Relaxed structures: MgLaCuP2

Films of MgLaCuP2 with (11-20) faces were cut to different thicknesses. Each has the bulk's composition, and bare surfaces. The in-plane lattice was held at the bulk's, and all atoms relaxed.

The (11-20) surface of MgLaCuP2 (P3m1), 4.1 Å film, relaxed in HSE06 (VASP):
10
Lattice="6.8894 0 0 0 7.203 0 0 0 15.0576" pbc="T T F"
P 1.581 1.184 6.479
Mg 4.058 1.025 6.616
La 6.847 3.625 6.644
P 5.003 5.944 6.598
Cu 2.507 6.23 6.981
Cu 2.507 2.628 8.077
La 6.847 0.024 8.413
Mg 4.058 4.626 8.442
P 5.003 2.343 8.459
P 1.581 4.785 8.578

The (11-20) surface of MgLaCuP2 (P3m1), 4.1 Å film, relaxed in PBEsol (VASP):
10
Lattice="6.83 0 0 0 7.12 0 0 0 15.0576" pbc="T T F"
Mg 4.049 1.038 6.545
P 1.567 1.152 6.496
La 6.775 3.578 6.639
P 4.927 5.858 6.596
Cu 2.505 6.175 7.031
Cu 2.505 2.615 8.027
La 6.775 0.018 8.419
P 4.927 2.298 8.461
Mg 4.049 4.598 8.513
P 1.567 4.712 8.561

The (11-20) surface of MgLaCuP2 (P3m1), 4.1 Å film, relaxed in r2SCAN (VASP):
10
Lattice="6.917 0 0 0 7.1771 0 0 0 15.0576" pbc="T T F"
P 1.605 1.162 6.498
Mg 4.075 1.025 6.595
La 6.871 3.614 6.628
P 4.997 5.922 6.608
Cu 2.528 6.22 7.026
Cu 2.528 2.631 8.032
La 6.871 0.025 8.43
P 4.997 2.334 8.45
Mg 4.075 4.614 8.463
P 1.605 4.75 8.56

The (11-20) surface of MgLaCuP2 (P3m1), 6.2 Å film, relaxed in HSE06 (VASP):
15
Lattice="6.8894 0 0 0 7.203 0 0 0 17.1151" pbc="T T F"
P 4.906 5.904 6.423
P 1.598 1.219 6.487
La 0.056 3.676 6.48
Mg 4.04 1.051 6.743
Cu 2.53 6.211 6.927
Cu 2.095 2.37 8.558
P 5.218 2.46 8.558
P 1.605 4.73 8.558
Mg 4.199 4.77 8.558
La 6.833 7.173 8.558
Cu 2.53 6.211 10.188
Mg 4.04 1.051 10.372
P 1.598 1.219 10.628
La 0.056 3.676 10.635
P 4.906 5.904 10.692

The (11-20) surface of MgLaCuP2 (P3m1), 6.2 Å film, relaxed in PBEsol (VASP):
15
Lattice="6.83 0 0 0 7.12 0 0 0 17.1151" pbc="T T F"
P 4.821 5.824 6.417
P 1.573 1.177 6.53
La 0.082 3.652 6.47
Mg 4.025 1.086 6.748
Cu 2.51 6.155 7.007
Cu 2.032 2.337 8.558
P 5.242 2.435 8.558
P 1.601 4.661 8.558
Mg 4.171 4.679 8.558
La 6.742 7.059 8.558
Cu 2.51 6.155 10.108
Mg 4.025 1.086 10.367
P 1.573 1.177 10.585
La 0.082 3.652 10.645
P 4.821 5.824 10.698

The (11-20) surface of MgLaCuP2 (P3m1), 6.2 Å film, relaxed in r2SCAN (VASP):
15
Lattice="6.917 0 0 0 7.1771 0 0 0 17.1151" pbc="T T F"
P 4.883 5.88 6.426
P 1.622 1.2 6.517
La 0.078 3.678 6.463
Mg 4.062 1.067 6.746
Cu 2.547 6.197 6.983
Cu 2.071 2.363 8.558
P 5.254 2.449 8.558
P 1.635 4.707 8.558
Mg 4.209 4.724 8.558
La 6.841 7.132 8.558
Cu 2.547 6.197 10.132
Mg 4.062 1.067 10.369
P 1.622 1.2 10.598
La 0.078 3.678 10.652
P 4.883 5.88 10.689

The (11-20) surface of MgLaCuP2 (P3m1), 8.2 Å film, relaxed in HSE06 (VASP):
20
Lattice="6.8894 0 0 0 7.203 0 0 0 19.1727" pbc="T T F"
P 1.619 1.231 6.485
P 4.913 5.896 6.493
Mg 4.052 1.044 6.626
La 0.033 3.666 6.56
Cu 2.541 6.209 6.953
P 5.079 2.422 8.447
La 6.848 7.189 8.424
Cu 2.249 2.41 8.528
P 1.62 4.769 8.58
Mg 4.15 4.78 8.619
P 1.62 1.168 10.593
Mg 4.15 1.179 10.553
Cu 2.249 6.012 10.645
La 6.848 3.587 10.749
P 5.079 6.023 10.725
Cu 2.541 2.608 12.22
Mg 4.052 4.645 12.546
La 0.033 0.064 12.612
P 4.913 2.294 12.68
P 1.619 4.833 12.688

The (11-20) surface of MgLaCuP2 (P3m1), 8.2 Å film, relaxed in PBEsol (VASP):
20
Lattice="6.83 0 0 0 7.12 0 0 0 19.1727" pbc="T T F"
P 4.827 5.801 6.503
Mg 4.049 1.062 6.583
P 1.609 1.202 6.551
La 0.058 3.643 6.578
Cu 2.522 6.164 7.049
P 5.048 2.392 8.444
La 6.763 7.091 8.45
Cu 2.212 2.379 8.561
P 1.609 4.708 8.619
Mg 4.119 4.717 8.661
Mg 4.119 1.157 10.511
P 1.609 1.148 10.554
Cu 2.212 5.939 10.612
La 6.763 3.531 10.723
P 5.048 5.952 10.729
Cu 2.522 2.604 12.124
La 0.058 0.083 12.595
Mg 4.049 4.622 12.59
P 1.609 4.763 12.621
P 4.827 2.241 12.669

The (11-20) surface of MgLaCuP2 (P3m1), 8.2 Å film, relaxed in r2SCAN (VASP):
20
Lattice="6.917 0 0 0 7.1771 0 0 0 19.1727" pbc="T T F"
P 1.645 1.215 6.522
P 4.894 5.869 6.501
Mg 4.075 1.052 6.618
La 0.054 3.665 6.555
Cu 2.558 6.198 7.009
P 5.097 2.413 8.445
La 6.863 7.155 8.432
Cu 2.239 2.404 8.543
P 1.648 4.75 8.596
Mg 4.163 4.755 8.638
Mg 4.163 1.166 10.535
P 1.648 1.161 10.576
Cu 2.239 5.993 10.63
La 6.863 3.566 10.741
P 5.097 6.001 10.728
Cu 2.558 2.609 12.163
La 0.054 0.076 12.618
Mg 4.075 4.64 12.555
P 4.894 2.28 12.672
P 1.645 4.803 12.651
